Relaxed structures: P4/mbm Mo3B2(100) on Pnma ThS2(100)

4 cells of Mo3B2(100) on 2 of ThS2(100), with [012] along [010]; the film is strained by +1.2% and −3.3% in the plane and +0.8% along its normal. The learned potential PET-MAD placed the film on the substrate, for up to three pairs of terminations. DFT then relaxed up to 6 Å on each side of the interface, with the rest of the substrate held and the rest of the film rigid, and the same atoms of each slab alone.

The interface (32 B, 48 Mo, 56 S and 28 Th atoms), relaxed in r2SCAN+rVV10:
164
Lattice="8.5707 0 0 0 8.6242 0 0 0 50.4" pbc="T T F"
S 1.071 6.883 6.578
S 5.356 6.883 6.578
S 3.212 4.222 7.103
S 7.497 4.222 7.103
Th 3.212 7.221 8.175
Th 7.498 7.221 8.175
Th 1.069 3.412 8.51
Th 5.354 3.412 8.51
S 1.073 0.678 8.769
S 5.358 0.678 8.769
S 1.069 5.776 9.95
S 5.355 5.776 9.95
S 3.212 2.836 10.456
S 7.497 2.836 10.456
S 3.215 8.03 11.009
S 7.5 8.03 11.009
Th 1.072 1.033 11.835
Th 5.358 1.033 11.835
Th 3.214 5.377 12.003
Th 7.499 5.377 12.003
S 1.071 3.708 12.699
S 5.357 3.708 12.699
S 1.071 7.197 13.506
S 5.357 7.197 13.506
S 3.214 1.428 13.924
S 7.499 1.428 13.924
S 3.214 4.916 14.731
S 7.499 4.916 14.731
Th 1.071 3.29 15.527
Th 5.357 3.29 15.527
Th 3.214 7.602 15.538
Th 7.499 7.602 15.538
S 1.071 0.604 16.334
S 5.357 0.604 16.334
S 1.071 5.74 17.14
S 5.357 5.74 17.14
S 3.214 2.884 17.559
S 7.499 2.884 17.559
S 3.214 8.02 18.366
S 7.499 8.02 18.366
Th 1.071 1.022 19.161
Th 5.357 1.022 19.161
Th 3.214 5.334 19.173
Th 7.499 5.334 19.173
S 1.071 3.708 19.968
S 5.357 3.708 19.968
S 1.071 7.197 20.775
S 5.357 7.197 20.775
S 3.214 1.428 21.194
S 7.499 1.428 21.194
S 3.214 4.916 22
S 7.499 4.916 22
Th 1.071 3.29 22.796
Th 5.357 3.29 22.796
Th 3.214 7.602 22.808
Th 7.499 7.602 22.808
S 1.071 0.604 23.603
S 5.357 0.604 23.603
S 1.071 5.74 24.41
S 5.357 5.74 24.41
S 3.214 2.884 24.828
S 7.499 2.884 24.828
S 3.214 8.02 25.635
S 7.499 8.02 25.635
Th 1.044 0.992 26.423
Th 5.372 0.952 26.394
Th 3.192 5.324 26.441
Th 7.512 5.417 26.527
S 5.426 3.709 27.142
S 0.969 3.677 27.347
S 1.086 7.054 27.917
S 5.361 7.068 27.99
S 3.213 1.367 28.453
S 7.446 1.259 28.55
S 3.219 4.772 29.313
Th 5.326 2.919 29.769
Th 3.167 7.414 29.816
S 7.416 4.943 29.956
Th 1.047 3.007 30.111
Th 7.316 7.518 31.042
S 1.246 0.205 31.069
S 5.005 0.351 31.358
S 7.404 2.45 31.655
S 3.172 3.079 31.856
Mo 7.488 4.691 32.535
Mo 3.013 0.687 32.697
Mo 1.177 6.955 32.703
Mo 5.264 2.466 32.798
B 5.929 6.258 33.369
B 3.76 4.09 33.529
B 8.009 8.392 33.543
B 1.518 1.959 33.678
Mo 1.387 4.346 33.751
Mo 3.554 6.476 33.831
Mo 5.691 8.603 33.794
Mo 7.85 2.114 33.924
Mo 5.727 4.296 34.702
Mo 7.871 6.422 34.677
Mo 1.397 8.599 34.776
Mo 3.509 2.139 34.887
B 8.007 4.132 35.027
B 1.577 6.274 35.038
B 3.704 8.469 35.013
B 5.843 1.977 35.078
Mo 3.217 4.655 35.747
Mo 5.38 6.774 35.715
Mo 7.492 0.299 35.775
Mo 1.062 2.5 35.83
B 7.034 5.124 36.439
B 2.739 0.79 36.51
B 4.898 2.98 36.481
B 0.584 7.262 36.465
Mo 5.044 0.639 36.816
Mo 7.162 2.826 36.826
Mo 0.742 4.971 36.797
Mo 2.893 7.123 36.801
Mo 0.748 0.648 37.773
Mo 2.894 2.825 37.804
Mo 5.027 4.993 37.765
Mo 7.156 7.13 37.77
B 7.018 0.807 38.12
B 0.59 2.967 38.13
B 2.733 5.124 38.109
B 4.871 7.278 38.104
Mo 3.218 0.323 38.808
Mo 5.361 2.479 38.808
Mo 7.504 4.635 38.808
Mo 1.076 6.791 38.808
B 1.564 1.986 39.495
B 3.707 4.142 39.495
B 5.849 6.298 39.495
B 7.992 8.454 39.495
Mo 5.677 0.001 39.829
Mo 7.819 2.157 39.829
Mo 1.391 4.313 39.829
Mo 3.534 6.47 39.829
Mo 3.581 2.111 40.756
Mo 5.724 4.268 40.756
Mo 7.867 6.424 40.756
Mo 1.439 8.58 40.756
B 5.867 1.966 41.225
B 8.01 4.122 41.225
B 1.582 6.278 41.225
B 3.725 8.434 41.225
Mo 7.519 0.3 41.787
Mo 1.091 2.457 41.787
Mo 3.233 4.613 41.787
Mo 5.376 6.769 41.787
B 2.739 0.802 42.534
B 4.881 2.958 42.534
B 7.024 5.114 42.534
B 0.596 7.27 42.534
Mo 5.027 0.658 42.963
Mo 7.169 2.815 42.963
Mo 0.741 4.971 42.963
Mo 2.884 7.127 42.963
Mo 0.702 0.694 43.657
Mo 2.844 2.85 43.657
Mo 4.987 5.006 43.657
Mo 7.13 7.162 43.657
B 7.071 0.753 43.953
B 0.643 2.909 43.953
B 2.786 5.065 43.953
B 4.929 7.221 43.953

The strained slab of P4/mbm Mo3B2(100) alone (32 B and 48 Mo atoms), relaxed in r2SCAN+rVV10:
80
Lattice="8.5707 0 0 0 8.6242 0 0 0 25.6" pbc="T T F"
Mo 3.116 0.361 7.208
Mo 5.259 2.518 7.208
Mo 7.402 4.674 7.208
Mo 0.974 6.83 7.208
B 1.574 1.908 7.939
B 3.717 4.064 7.939
B 5.859 6.221 7.939
B 8.002 8.377 7.939
Mo 7.818 2.098 8.248
Mo 1.391 4.254 8.248
Mo 3.533 6.41 8.248
Mo 5.676 8.566 8.248
Mo 3.551 2.079 9.111
Mo 5.693 4.235 9.111
Mo 7.836 6.391 9.111
Mo 1.408 8.547 9.111
B 5.849 1.924 9.452
B 7.992 4.08 9.452
B 1.564 6.236 9.452
B 3.707 8.392 9.452
Mo 7.484 0.277 10.165
Mo 1.056 2.433 10.165
Mo 3.199 4.589 10.165
Mo 5.341 6.745 10.165
B 2.712 0.767 10.875
B 4.855 2.923 10.875
B 6.997 5.079 10.875
B 0.569 7.236 10.875
Mo 5.009 0.614 11.221
Mo 7.152 2.77 11.221
Mo 0.724 4.926 11.221
Mo 2.866 7.082 11.221
Mo 0.724 0.616 12.175
Mo 2.866 2.772 12.175
Mo 5.009 4.928 12.175
Mo 7.152 7.084 12.175
B 7 0.763 12.517
B 0.572 2.919 12.517
B 2.715 5.075 12.517
B 4.858 7.231 12.517
Mo 3.203 0.276 13.208
Mo 5.345 2.432 13.208
Mo 7.488 4.588 13.208
Mo 1.06 6.744 13.208
B 1.548 1.939 13.895
B 3.691 4.095 13.895
B 5.834 6.251 13.895
B 7.976 8.407 13.895
Mo 7.804 2.111 14.229
Mo 1.376 4.266 14.229
Mo 3.518 6.423 14.229
Mo 5.661 8.579 14.229
Mo 3.566 2.065 15.157
Mo 5.708 4.221 15.157
Mo 7.851 6.377 15.157
Mo 1.423 8.533 15.157
B 5.852 1.919 15.626
B 7.994 4.075 15.626
B 1.566 6.231 15.626
B 3.709 8.387 15.626
Mo 7.503 0.254 16.188
Mo 1.075 2.41 16.188
Mo 3.218 4.566 16.188
Mo 5.36 6.722 16.188
B 2.723 0.755 16.935
B 4.866 2.911 16.935
B 7.008 5.067 16.935
B 0.581 7.223 16.935
Mo 5.011 0.612 17.364
Mo 7.154 2.768 17.364
Mo 0.726 4.924 17.364
Mo 2.869 7.08 17.364
Mo 0.686 0.647 18.058
Mo 2.829 2.804 18.058
Mo 4.971 4.96 18.058
Mo 7.114 7.116 18.058
B 7.056 0.706 18.353
B 0.628 2.862 18.353
B 2.771 5.018 18.353
B 4.913 7.174 18.353

The interface (32 B, 48 Mo, 56 S and 28 Th atoms), relaxed in r2SCAN+rVV10:
164
Lattice="8.5707 0 0 0 8.6242 0 0 0 50.4" pbc="T T F"
S 1.071 6.883 6.699
S 5.356 6.883 6.699
S 3.212 4.222 7.223
S 7.497 4.222 7.223
Th 3.212 7.221 8.296
Th 7.498 7.221 8.296
Th 1.069 3.412 8.63
Th 5.354 3.412 8.63
S 1.073 0.678 8.889
S 5.358 0.678 8.889
S 1.069 5.776 10.07
S 5.355 5.776 10.07
S 3.212 2.836 10.576
S 7.497 2.836 10.576
S 3.215 8.03 11.13
S 7.5 8.03 11.13
Th 1.072 1.033 11.955
Th 5.358 1.033 11.955
Th 3.214 5.377 12.123
Th 7.499 5.377 12.123
S 1.071 3.708 12.82
S 5.357 3.708 12.82
S 1.071 7.197 13.626
S 5.357 7.197 13.626
S 3.214 1.428 14.045
S 7.499 1.428 14.045
S 3.214 4.916 14.852
S 7.499 4.916 14.852
Th 1.071 3.29 15.647
Th 5.357 3.29 15.647
Th 3.214 7.602 15.659
Th 7.499 7.602 15.659
S 1.071 0.604 16.454
S 5.357 0.604 16.454
S 1.071 5.74 17.261
S 5.357 5.74 17.261
S 3.214 2.884 17.68
S 7.499 2.884 17.68
S 3.214 8.02 18.486
S 7.499 8.02 18.486
Th 1.071 1.022 19.282
Th 5.357 1.022 19.282
Th 3.214 5.334 19.293
Th 7.499 5.334 19.293
S 1.071 3.708 20.089
S 5.357 3.708 20.089
S 1.071 7.197 20.896
S 5.357 7.197 20.896
S 3.214 1.428 21.314
S 7.499 1.428 21.314
S 3.214 4.916 22.121
S 7.499 4.916 22.121
Th 1.071 3.29 22.916
Th 5.357 3.29 22.916
Th 3.214 7.602 22.928
Th 7.499 7.602 22.928
S 1.071 0.604 23.723
S 5.357 0.604 23.723
S 1.071 5.74 24.53
S 5.357 5.74 24.53
S 3.214 2.884 24.949
S 7.499 2.884 24.949
S 3.214 8.02 25.756
S 7.499 8.02 25.756
Th 1.084 0.975 26.502
Th 5.332 1.018 26.528
Th 7.503 5.308 26.529
Th 3.199 5.397 26.585
S 1.135 3.693 27.287
S 5.269 3.726 27.397
S 1.162 7.112 28.133
S 5.244 7.133 28.177
S 3.195 1.344 28.607
S 7.463 1.353 28.627
S 7.521 4.781 29.355
Th 0.988 2.927 29.962
S 3.051 4.907 30.047
Th 7.498 7.385 30.006
Th 5.299 3.108 30.147
Th 3.291 7.599 30.418
S 0.927 0.176 31.361
S 5.631 0.223 31.433
S 3.159 2.283 31.657
S 7.447 3.213 31.859
Mo 3.262 4.502 32.809
Mo 5.512 6.652 32.885
Mo 7.638 0.081 33.007
Mo 1.073 2.365 33.003
B 3.281 6.738 33.222
B 5.391 0.284 33.38
B 1.076 4.548 33.351
B 7.495 2.316 33.487
Mo 5.871 4.105 33.539
Mo 1.651 8.309 33.715
Mo 8.032 6.177 33.772
Mo 3.768 1.889 33.861
B 2.081 3.595 34.549
B 4.215 5.711 34.475
B 8.507 1.393 34.642
B 6.333 7.875 34.602
Mo 1.904 5.934 34.924
Mo 6.154 1.61 35.026
Mo 8.3 3.781 35.034
Mo 4.021 8.068 34.964
Mo 6.224 5.818 35.749
Mo 1.948 1.539 35.78
Mo 4.091 3.709 35.76
Mo 8.369 7.988 35.775
B 6.345 3.578 36.24
B 8.506 5.741 36.223
B 2.066 7.887 36.201
B 4.207 1.413 36.252
Mo 8.04 1.879 36.917
Mo 1.614 4.054 36.878
Mo 3.748 6.193 36.871
Mo 5.885 8.327 36.897
B 1.106 0.22 37.532
B 3.248 2.386 37.541
B 5.389 4.538 37.532
B 7.535 6.685 37.531
Mo 3.422 0.054 37.964
Mo 5.562 2.221 37.961
Mo 7.693 4.381 37.965
Mo 1.284 6.528 37.965
Mo 7.694 0.069 38.863
Mo 1.266 2.225 38.863
Mo 3.409 4.381 38.863
Mo 5.551 6.537 38.863
B 5.398 0.22 39.24
B 7.541 2.376 39.24
B 1.113 4.532 39.24
B 3.255 6.688 39.24
Mo 3.742 1.887 39.875
Mo 5.885 4.043 39.875
Mo 8.027 6.199 39.875
Mo 1.599 8.355 39.875
B 8.502 1.411 40.586
B 2.074 3.567 40.586
B 4.216 5.723 40.586
B 6.359 7.879 40.586
Mo 6.238 1.531 41
Mo 8.381 3.687 41
Mo 1.953 5.843 41
Mo 4.096 7.999 41
Mo 1.898 1.587 41.825
Mo 4.04 3.743 41.825
Mo 6.183 5.899 41.825
Mo 8.326 8.055 41.825
B 4.227 1.398 42.175
B 6.37 3.554 42.175
B 8.512 5.71 42.175
B 2.084 7.866 42.175
Mo 8.038 1.882 43.016
Mo 1.61 4.038 43.016
Mo 3.752 6.194 43.016
Mo 5.895 8.35 43.016
B 1.163 0.166 43.425
B 3.305 2.323 43.425
B 5.448 4.479 43.425
B 7.591 6.635 43.425
Mo 3.337 0.141 43.774
Mo 5.479 2.297 43.774
Mo 7.622 4.453 43.774
Mo 1.194 6.609 43.774

The strained slab of P4/mbm Mo3B2(100) alone (32 B and 48 Mo atoms), relaxed in r2SCAN+rVV10:
80
Lattice="8.5707 0 0 0 8.6242 0 0 0 24" pbc="T T F"
Mo 7.622 0.076 6.644
Mo 1.194 2.232 6.644
Mo 3.337 4.388 6.644
Mo 5.479 6.544 6.644
B 5.411 0.14 6.962
B 7.553 2.296 6.962
B 1.125 4.452 6.962
B 3.268 6.609 6.962
Mo 3.744 1.823 7.354
Mo 5.887 3.98 7.354
Mo 8.03 6.136 7.354
Mo 1.602 8.292 7.354
B 8.482 1.364 8.215
B 2.054 3.52 8.215
B 4.197 5.676 8.215
B 6.339 7.832 8.215
Mo 6.121 1.583 8.587
Mo 8.264 3.739 8.587
Mo 1.836 5.895 8.587
Mo 3.978 8.051 8.587
Mo 1.918 1.498 9.391
Mo 4.061 3.654 9.391
Mo 6.204 5.81 9.391
Mo 8.346 7.966 9.391
B 4.187 1.375 9.828
B 6.329 3.531 9.828
B 8.472 5.687 9.828
B 2.044 7.843 9.828
Mo 8.003 1.844 10.503
Mo 1.575 4 10.503
Mo 3.718 6.156 10.503
Mo 5.86 8.312 10.503
B 1.08 0.186 11.147
B 3.223 2.342 11.147
B 5.365 4.498 11.147
B 7.508 6.654 11.147
Mo 3.388 0.023 11.565
Mo 5.531 2.179 11.565
Mo 7.674 4.335 11.565
Mo 1.246 6.491 11.565
Mo 7.666 0.03 12.468
Mo 1.238 2.186 12.468
Mo 3.381 4.342 12.468
Mo 5.524 6.498 12.468
B 5.371 0.181 12.845
B 7.513 2.337 12.845
B 1.085 4.493 12.845
B 3.228 6.649 12.845
Mo 3.715 1.848 13.479
Mo 5.857 4.004 13.479
Mo 8 6.16 13.479
Mo 1.572 8.316 13.479
B 8.474 1.371 14.19
B 2.046 3.527 14.19
B 4.189 5.684 14.19
B 6.331 7.84 14.19
Mo 6.211 1.492 14.605
Mo 8.354 3.648 14.605
Mo 1.926 5.804 14.605
Mo 4.068 7.96 14.605
Mo 1.87 1.548 15.43
Mo 4.013 3.704 15.43
Mo 6.155 5.86 15.43
Mo 8.298 8.016 15.43
B 4.199 1.359 15.78
B 6.342 3.515 15.78
B 8.485 5.671 15.78
B 2.057 7.827 15.78
Mo 8.01 1.843 16.62
Mo 1.582 3.999 16.62
Mo 3.725 6.155 16.62
Mo 5.867 8.311 16.62
B 1.135 0.127 17.03
B 3.278 2.284 17.03
B 5.42 4.439 17.03
B 7.563 6.596 17.03
Mo 3.309 0.102 17.378
Mo 5.452 2.258 17.378
Mo 7.595 4.414 17.378
Mo 1.167 6.57 17.378

The interface (32 B, 48 Mo, 56 S and 28 Th atoms), relaxed in r2SCAN+rVV10:
164
Lattice="8.5707 0 0 0 8.6242 0 0 0 50.4" pbc="T T F"
S 1.071 6.883 6.52
S 5.356 6.883 6.52
S 3.212 4.222 7.044
S 7.497 4.222 7.044
Th 3.212 7.221 8.117
Th 7.498 7.221 8.117
Th 1.069 3.412 8.452
Th 5.354 3.412 8.452
S 1.073 0.678 8.711
S 5.358 0.678 8.711
S 1.069 5.776 9.892
S 5.355 5.776 9.892
S 3.212 2.836 10.398
S 7.497 2.836 10.398
S 3.215 8.03 10.951
S 7.5 8.03 10.951
Th 1.072 1.033 11.777
Th 5.358 1.033 11.777
Th 3.214 5.377 11.945
Th 7.499 5.377 11.945
S 1.071 3.708 12.641
S 5.357 3.708 12.641
S 1.071 7.197 13.448
S 5.357 7.197 13.448
S 3.214 1.428 13.866
S 7.499 1.428 13.866
S 3.214 4.916 14.673
S 7.499 4.916 14.673
Th 1.071 3.29 15.469
Th 5.357 3.29 15.469
Th 3.214 7.602 15.48
Th 7.499 7.602 15.48
S 1.071 0.604 16.276
S 5.357 0.604 16.276
S 1.071 5.74 17.082
S 5.357 5.74 17.082
S 3.214 2.884 17.501
S 7.499 2.884 17.501
S 3.214 8.02 18.308
S 7.499 8.02 18.308
Th 1.071 1.022 19.103
Th 5.357 1.022 19.103
Th 3.214 5.334 19.115
Th 7.499 5.334 19.115
S 1.071 3.708 19.91
S 5.357 3.708 19.91
S 1.071 7.197 20.717
S 5.357 7.197 20.717
S 3.214 1.428 21.136
S 7.499 1.428 21.136
S 3.214 4.916 21.942
S 7.499 4.916 21.942
Th 1.071 3.29 22.738
Th 5.357 3.29 22.738
Th 3.214 7.602 22.75
Th 7.499 7.602 22.75
S 1.071 0.604 23.545
S 5.357 0.604 23.545
S 1.071 5.74 24.352
S 5.357 5.74 24.352
S 3.214 2.884 24.77
S 7.499 2.884 24.77
S 3.214 8.02 25.577
S 7.499 8.02 25.577
Th 5.36 0.934 26.324
Th 1.065 1.063 26.33
Th 3.216 5.345 26.404
Th 7.528 5.389 26.473
S 5.385 3.68 27.017
S 1.073 3.729 27.229
S 5.372 7.1 27.936
S 1.023 7.21 27.995
S 3.138 1.4 28.395
S 7.554 1.39 28.41
S 3.246 4.863 29.317
S 7.598 4.965 29.398
Th 5.543 3.119 29.664
Th 3.159 7.528 29.909
Th 1.138 2.991 30.058
Th 7.481 7.648 30.256
S 5.188 0.437 30.642
S 1.149 0.331 31.303
S 7.41 2.617 31.61
S 3.67 3.021 31.677
B 2.405 3.978 32.702
B 0.355 6.055 32.732
B 6.839 8.207 32.838
B 4.625 1.74 32.92
Mo 4.66 8.182 32.897
Mo 2.344 1.568 33.109
Mo 0.242 3.817 33.132
Mo 6.739 5.947 33.11
Mo 0.335 8.155 33.679
Mo 6.721 1.695 33.833
Mo 4.55 3.852 33.898
Mo 2.417 5.976 33.867
B 4.696 6.153 34.181
B 2.61 8.239 34.239
B 0.416 1.796 34.3
B 6.808 3.976 34.287
Mo 4.234 1.279 35.022
Mo 2.09 3.468 34.97
Mo 8.495 5.685 34.976
Mo 6.378 7.791 34.95
B 1.593 7.323 35.547
B 8.026 0.821 35.553
B 5.876 2.985 35.59
B 3.738 5.165 35.583
Mo 1.726 0.963 36.004
Mo 8.177 3.148 36.018
Mo 6.015 5.299 36.012
Mo 3.892 7.457 35.992
Mo 3.885 3.131 36.944
Mo 1.758 5.311 36.916
Mo 8.178 7.461 36.941
Mo 6.054 1 36.952
B 3.741 0.831 37.298
B 1.599 2.996 37.295
B 8.019 5.156 37.282
B 5.881 7.309 37.281
Mo 8.506 1.32 37.979
Mo 6.363 3.476 37.979
Mo 4.221 5.632 37.979
Mo 2.078 7.788 37.979
B 4.707 1.812 38.666
B 2.564 3.967 38.666
B 0.422 6.123 38.666
B 6.85 8.28 38.666
Mo 2.411 1.659 39.003
Mo 0.269 3.815 39.003
Mo 6.697 5.971 39.003
Mo 4.554 8.127 39.003
Mo 6.697 1.66 39.957
Mo 4.555 3.816 39.957
Mo 2.412 5.972 39.957
Mo 0.27 8.129 39.957
B 0.419 1.81 40.279
B 6.847 3.966 40.279
B 4.704 6.122 40.279
B 2.562 8.278 40.279
Mo 4.209 1.312 40.996
Mo 2.067 3.468 40.996
Mo 8.495 5.624 40.996
Mo 6.352 7.78 40.996
B 7.956 0.771 41.742
B 5.813 2.927 41.742
B 3.671 5.083 41.742
B 1.528 7.239 41.742
Mo 1.697 0.939 42.046
Mo 8.126 3.095 42.046
Mo 5.983 5.251 42.046
Mo 3.84 7.407 42.046
Mo 5.981 0.935 42.949
Mo 3.839 3.091 42.949
Mo 1.696 5.247 42.949
Mo 8.124 7.403 42.949
B 3.675 0.775 43.239
B 1.532 2.931 43.239
B 7.96 5.087 43.239
B 5.817 7.243 43.239
Mo 0 1.389 43.936
Mo 6.428 3.545 43.936
Mo 4.286 5.701 43.936
Mo 2.143 7.857 43.936

The strained slab of P4/mbm Mo3B2(100) alone (32 B and 48 Mo atoms), relaxed in r2SCAN+rVV10:
80
Lattice="8.5707 0 0 0 8.6242 0 0 0 25.6" pbc="T T F"
B 4.669 1.769 7.198
B 2.526 3.925 7.198
B 0.384 6.082 7.198
B 6.812 8.238 7.198
Mo 2.483 1.728 7.537
Mo 0.34 3.884 7.537
Mo 6.768 6.04 7.537
Mo 4.625 8.196 7.537
Mo 6.699 1.653 8.274
Mo 4.556 3.809 8.274
Mo 2.413 5.965 8.274
Mo 0.271 8.121 8.274
B 0.412 1.795 8.606
B 6.839 3.951 8.606
B 4.697 6.107 8.606
B 2.554 8.263 8.606
Mo 4.211 1.308 9.397
Mo 2.069 3.464 9.397
Mo 8.497 5.62 9.397
Mo 6.354 7.776 9.397
B 8.033 0.841 9.978
B 5.89 2.997 9.978
B 3.747 5.153 9.978
B 1.605 7.309 9.978
Mo 1.734 0.97 10.42
Mo 8.162 3.126 10.42
Mo 6.019 5.282 10.42
Mo 3.876 7.438 10.42
Mo 6.047 0.996 11.347
Mo 3.904 3.152 11.347
Mo 1.761 5.308 11.347
Mo 8.189 7.464 11.347
B 3.736 0.832 11.71
B 1.594 2.988 11.71
B 8.022 5.144 11.71
B 5.879 7.3 11.71
Mo 8.512 1.321 12.398
Mo 6.369 3.477 12.398
Mo 4.226 5.633 12.398
Mo 2.084 7.79 12.398
B 4.713 1.813 13.085
B 2.57 3.969 13.085
B 0.428 6.125 13.085
B 6.856 8.281 13.085
Mo 2.417 1.66 13.422
Mo 0.274 3.816 13.422
Mo 6.702 5.973 13.422
Mo 4.56 8.129 13.422
Mo 6.703 1.662 14.376
Mo 4.561 3.818 14.376
Mo 2.418 5.974 14.376
Mo 0.275 8.13 14.376
B 0.425 1.812 14.699
B 6.853 3.968 14.699
B 4.71 6.124 14.699
B 2.568 8.28 14.699
Mo 4.215 1.313 15.416
Mo 2.072 3.469 15.416
Mo 8.501 5.625 15.416
Mo 6.358 7.781 15.416
B 7.962 0.773 16.161
B 5.819 2.929 16.161
B 3.676 5.085 16.161
B 1.534 7.241 16.161
Mo 1.703 0.941 16.465
Mo 8.131 3.096 16.465
Mo 5.989 5.253 16.465
Mo 3.846 7.409 16.465
Mo 5.987 0.937 17.368
Mo 3.845 3.093 17.368
Mo 1.702 5.249 17.368
Mo 8.13 7.405 17.368
B 3.68 0.777 17.658
B 1.538 2.933 17.658
B 7.966 5.089 17.658
B 5.823 7.245 17.658
Mo 0.006 1.391 18.355
Mo 6.434 3.547 18.355
Mo 4.292 5.703 18.355
Mo 2.149 7.859 18.355
